Relaxed structures: Fm-3m Xe(100) on I23 Bi12GeO20(100)

5 cells of Xe(100) on 1 of Bi12GeO20(100), with [031] along [001]; the film is strained by +4.5% and +4.5% in the plane and −5.4% along its normal. The learned potential PET-MAD placed the film on the substrate, for up to three pairs of terminations. DFT then relaxed up to 6 Å on each side of the interface, with the rest of the substrate held and the rest of the film rigid, and the same atoms of each slab alone.

The interface (Bi48Ge4O80Xe30), relaxed in r2SCAN+rVV10:
162
Lattice="10.1127 0 0 0 10.1127 0 0 0 50.4" pbc="T T F"
O 3.459 5.045 6.665
O 6.66 5.066 6.668
Bi 5 3.392 7.121
Bi 5.116 6.715 7.122
Bi 6.849 0.262 7.167
Bi 3.261 9.844 7.17
O 7.903 2.098 7.491
O 2.202 8.006 7.486
O 0.222 3.726 7.622
O 9.889 6.387 7.622
O 5.136 1.267 7.812
O 4.972 8.838 7.818
Bi 1.959 4.95 8.168
Bi 8.158 5.164 8.174
Bi 9.818 1.906 8.434
O 3.146 3.088 8.369
O 6.968 7.024 8.373
Bi 0.289 8.207 8.435
O 2.481 0.173 9.036
O 7.629 9.938 9.035
O 5.867 3.922 9.133
O 4.243 6.187 9.132
Bi 3.268 1.909 10.168
O 8.792 2.553 10.208
Ge 5.055 5.056 10.231
O 1.318 7.559 10.206
Bi 6.843 8.205 10.168
Bi 6.854 1.759 10.471
O 1.328 2.568 10.454
O 8.782 7.541 10.457
Bi 3.256 8.353 10.47
O 3.977 4.139 11.26
O 6.13 5.974 11.264
O 7.649 0.158 11.694
O 2.467 9.956 11.692
Bi 0.152 1.771 12.132
Bi 8.288 4.904 12.078
Bi 1.825 5.208 12.078
Bi 9.961 8.342 12.132
O 7.036 3.077 12.287
O 3.077 7.036 12.287
O 4.934 1.349 12.807
O 5.179 8.764 12.807
O 9.99 3.708 12.864
O 0.123 6.405 12.864
O 1.98 1.98 13.384
O 8.133 8.133 13.384
Bi 5.208 3.286 13.538
Bi 4.904 6.827 13.538
Bi 3.231 0.152 13.593
Bi 6.881 9.961 13.593
O 2.557 4.934 14.015
O 7.556 5.179 14.015
O 9.09 1.023 14.34
O 1.023 9.09 14.34
O 6.405 2.5 15.241
Bi 1.771 3.231 15.211
Bi 8.342 6.881 15.211
O 3.708 7.613 15.241
Ge 0 0 15.363
O 3.708 2.5 15.486
Bi 8.342 3.231 15.516
Bi 1.771 6.881 15.516
O 6.405 7.613 15.486
O 1.023 1.023 16.386
O 9.09 9.09 16.386
O 7.556 4.934 16.712
O 2.557 5.179 16.712
Bi 6.881 0.152 17.134
Bi 3.231 9.961 17.134
Bi 4.904 3.286 17.188
Bi 5.208 6.827 17.188
O 8.133 1.98 17.343
O 1.98 8.133 17.343
O 5.179 1.349 17.92
O 0.123 3.708 17.863
O 9.99 6.405 17.863
O 4.934 8.764 17.92
O 3.077 3.077 18.44
O 7.036 7.036 18.44
Bi 9.961 1.771 18.595
Bi 1.825 4.904 18.649
Bi 8.288 5.208 18.649
Bi 0.152 8.342 18.595
O 2.5 0.123 19.071
O 7.613 9.99 19.071
O 6.079 4.033 19.397
O 4.033 6.079 19.397
Bi 3.286 1.825 20.268
O 8.764 2.557 20.297
O 1.349 7.556 20.297
Bi 6.827 8.288 20.268
Ge 5.056 5.056 20.42
O 1.349 2.557 20.542
O 8.764 7.556 20.542
Bi 6.827 1.825 20.572
Bi 3.286 8.288 20.572
O 3.963 4.073 21.419
O 6.147 6.043 21.419
O 7.62 0.172 21.82
O 2.493 9.947 21.819
Bi 0.157 1.712 22.214
O 6.869 3.255 22.207
Bi 8.094 4.96 22.173
Bi 2.015 5.159 22.177
O 3.237 6.867 22.215
Bi 9.959 8.399 22.218
O 4.987 1.325 22.909
O 5.123 8.79 22.92
O 9.607 3.511 23.157
O 0.501 6.602 23.171
O 1.924 2.05 23.476
O 8.182 8.071 23.473
Bi 3.314 0.089 23.766
Bi 5.162 3.219 23.828
Bi 4.947 6.897 23.84
Bi 6.802 10.031 23.766
O 2.488 5.031 24.23
O 7.629 5.084 24.229
O 9.189 1.097 24.37
O 0.916 9.008 24.387
O 6.741 2.339 24.924
O 3.372 7.781 24.941
Bi 8.569 3.212 25.081
Bi 1.548 6.898 25.097
Ge 10.107 0.002 25.449
O 3.894 2.227 25.396
Bi 1.978 2.872 25.444
Bi 8.151 7.248 25.44
O 6.227 7.863 25.409
O 1.127 1.017 26.279
O 8.961 9.123 26.29
Xe 4.541 5.228 27.752
Xe 6.417 1.079 28.288
Xe 2.412 8.983 28.644
Xe 0.256 3.238 29.014
Xe 8.463 7.178 29.214
Xe 3.431 2.097 31.627
Xe 5.36 8.244 31.742
Xe 9.483 0.153 31.794
Xe 7.269 4.082 31.756
Xe 1.501 6.159 31.812
Xe 6.415 1.126 34.694
Xe 0.347 3.148 34.694
Xe 4.392 5.171 34.694
Xe 8.437 7.193 34.694
Xe 2.37 9.216 34.694
Xe 9.449 0.115 37.589
Xe 3.381 2.137 37.589
Xe 7.426 4.16 37.589
Xe 1.358 6.182 37.589
Xe 5.404 8.205 37.589
Xe 6.404 1.141 40.575
Xe 0.337 3.164 40.575
Xe 4.382 5.186 40.575
Xe 8.427 7.209 40.575
Xe 2.359 9.231 40.575
Xe 9.447 0.096 43.658
Xe 3.38 2.119 43.658
Xe 7.425 4.141 43.658
Xe 1.357 6.164 43.658
Xe 5.402 8.186 43.658

The strained slab of Fm-3m Xe(100) alone (Xe30), relaxed in r2SCAN+rVV10:
30
Lattice="10.1127 0 0 0 10.1127 0 0 0 28.8" pbc="T T F"
Xe 6.417 1.111 6.892
Xe 0.34 3.145 6.896
Xe 4.385 5.168 6.906
Xe 8.448 7.175 6.911
Xe 2.362 9.216 6.895
Xe 7.428 4.153 9.947
Xe 9.451 0.114 9.958
Xe 3.382 2.144 9.956
Xe 1.363 6.192 9.956
Xe 5.407 8.212 9.955
Xe 6.42 1.134 12.944
Xe 0.352 3.156 12.944
Xe 4.397 5.179 12.944
Xe 8.442 7.202 12.944
Xe 2.375 9.224 12.944
Xe 9.454 0.123 15.839
Xe 3.386 2.145 15.839
Xe 7.431 4.168 15.839
Xe 1.363 6.19 15.839
Xe 5.409 8.213 15.839
Xe 6.41 1.149 18.825
Xe 0.342 3.172 18.825
Xe 4.387 5.194 18.825
Xe 8.432 7.217 18.825
Xe 2.364 9.239 18.825
Xe 9.452 0.104 21.908
Xe 3.385 2.127 21.908
Xe 7.43 4.149 21.908
Xe 1.362 6.172 21.908
Xe 5.407 8.194 21.908

The interface (Bi48Ge4O80Xe30), relaxed in r2SCAN+rVV10:
162
Lattice="10.1127 0 0 0 10.1127 0 0 0 51.2" pbc="T T F"
O 8.972 1.001 6.869
O 1.145 9.11 6.872
Ge 0.001 0 7.708
Bi 8.149 2.859 7.705
Bi 1.971 7.251 7.7
O 6.221 2.245 7.764
O 3.896 7.87 7.77
Bi 1.538 3.21 8.088
Bi 8.581 6.895 8.087
O 3.36 2.311 8.273
O 6.755 7.786 8.272
O 0.919 1.095 8.779
O 9.195 9.016 8.777
O 7.653 5.002 8.935
O 2.462 5.104 8.934
Bi 4.951 3.212 9.348
Bi 6.803 0.087 9.398
Bi 5.166 6.891 9.352
Bi 3.314 10.018 9.4
O 8.195 2.045 9.683
O 1.918 8.063 9.68
O 0.509 3.506 10.021
O 9.601 6.607 10.022
O 5.13 1.319 10.268
O 4.985 8.787 10.269
Bi 9.955 1.7 10.949
Bi 0.159 8.413 10.948
O 3.253 3.267 10.973
Bi 2.003 4.959 10.994
Bi 8.112 5.151 10.996
O 6.859 6.84 10.976
O 2.491 0.169 11.35
O 7.625 9.943 11.349
O 6.146 4.064 11.759
O 3.967 6.046 11.756
Bi 3.286 1.825 12.598
O 8.764 2.557 12.628
O 1.349 7.556 12.628
Bi 6.827 8.288 12.598
Ge 5.056 5.056 12.75
Bi 6.827 1.825 12.903
O 1.349 2.557 12.873
O 8.764 7.556 12.873
Bi 3.286 8.288 12.903
O 4.033 4.033 13.773
O 6.079 6.079 13.773
O 7.613 0.123 14.099
O 2.5 9.99 14.099
Bi 8.288 4.904 14.521
Bi 1.825 5.208 14.521
Bi 0.152 1.771 14.575
Bi 9.961 8.342 14.575
O 7.036 3.077 14.73
O 3.077 7.036 14.73
O 4.934 1.349 15.25
O 9.99 3.708 15.307
O 0.123 6.405 15.307
O 5.179 8.764 15.25
O 1.98 1.98 15.827
O 8.133 8.133 15.827
Bi 3.231 0.152 16.036
Bi 5.208 3.286 15.982
Bi 4.904 6.827 15.982
Bi 6.881 9.961 16.036
O 2.557 4.934 16.458
O 7.556 5.179 16.458
O 9.09 1.023 16.784
O 1.023 9.09 16.784
O 6.405 2.5 17.684
Bi 1.771 3.231 17.654
Bi 8.342 6.881 17.654
O 3.708 7.613 17.684
Ge 0 0 17.807
O 3.708 2.5 17.929
O 6.405 7.613 17.929
Bi 8.342 3.231 17.959
Bi 1.771 6.881 17.959
O 1.023 1.023 18.83
O 9.09 9.09 18.83
O 7.556 4.934 19.155
O 2.557 5.179 19.155
Bi 6.881 0.152 19.577
Bi 4.904 3.286 19.632
Bi 5.208 6.827 19.632
Bi 3.231 9.961 19.577
O 8.133 1.98 19.786
O 1.98 8.133 19.786
O 0.123 3.708 20.306
O 9.99 6.405 20.306
O 5.179 1.349 20.363
O 4.934 8.764 20.363
O 3.077 3.077 20.883
O 7.036 7.036 20.883
Bi 9.961 1.771 21.038
Bi 0.152 8.342 21.038
Bi 1.825 4.904 21.093
Bi 8.288 5.208 21.093
O 2.459 0.151 21.474
O 7.641 9.967 21.484
O 6.144 4.141 21.896
O 3.981 5.979 21.904
Bi 3.261 1.759 22.691
O 8.787 2.577 22.718
O 1.33 7.535 22.707
Bi 6.852 8.358 22.688
Ge 5.056 5.05 22.922
Bi 6.856 1.912 23.008
O 1.332 2.553 22.98
O 8.782 7.565 22.985
Bi 3.261 8.226 22.969
O 4.227 3.904 23.997
O 5.867 6.163 24.047
O 7.63 0.171 24.146
O 2.487 9.963 24.108
Bi 0.309 1.941 24.767
O 6.957 3.102 24.809
O 3.129 7.092 24.79
Bi 9.802 8.244 24.755
Bi 1.894 5.238 24.929
Bi 8.104 4.974 25.04
O 5.168 8.841 25.322
O 4.964 1.262 25.354
O 9.933 3.792 25.524
O 0.225 6.443 25.599
O 2.217 2.078 25.735
O 7.925 8.03 25.743
Bi 3.259 0.225 25.991
Bi 5.045 3.391 26.008
Bi 4.954 6.734 26.027
Bi 6.848 9.864 26.017
O 3.383 5.059 26.419
O 6.625 5.072 26.535
Xe 0.19 9.566 28.877
Xe 8.471 3.449 29.107
Xe 4.327 1.66 29.539
Xe 2.212 5.704 29.525
Xe 6.493 7.633 29.461
Xe 7.42 0.593 32.298
Xe 1.227 2.577 32.334
Xe 5.409 4.654 32.329
Xe 3.305 8.707 32.334
Xe 9.39 6.706 32.367
Xe 4.328 1.608 35.279
Xe 8.373 3.631 35.279
Xe 2.306 5.653 35.279
Xe 6.351 7.676 35.279
Xe 0.283 9.698 35.279
Xe 7.362 0.597 38.174
Xe 1.294 2.619 38.174
Xe 5.339 4.642 38.174
Xe 9.384 6.664 38.174
Xe 3.317 8.687 38.174
Xe 4.318 1.623 41.16
Xe 8.363 3.646 41.16
Xe 2.295 5.668 41.16
Xe 6.34 7.691 41.16
Xe 0.273 9.713 41.16
Xe 7.361 0.578 44.243
Xe 1.293 2.601 44.243
Xe 5.338 4.623 44.243
Xe 9.383 6.646 44.243
Xe 3.316 8.668 44.243
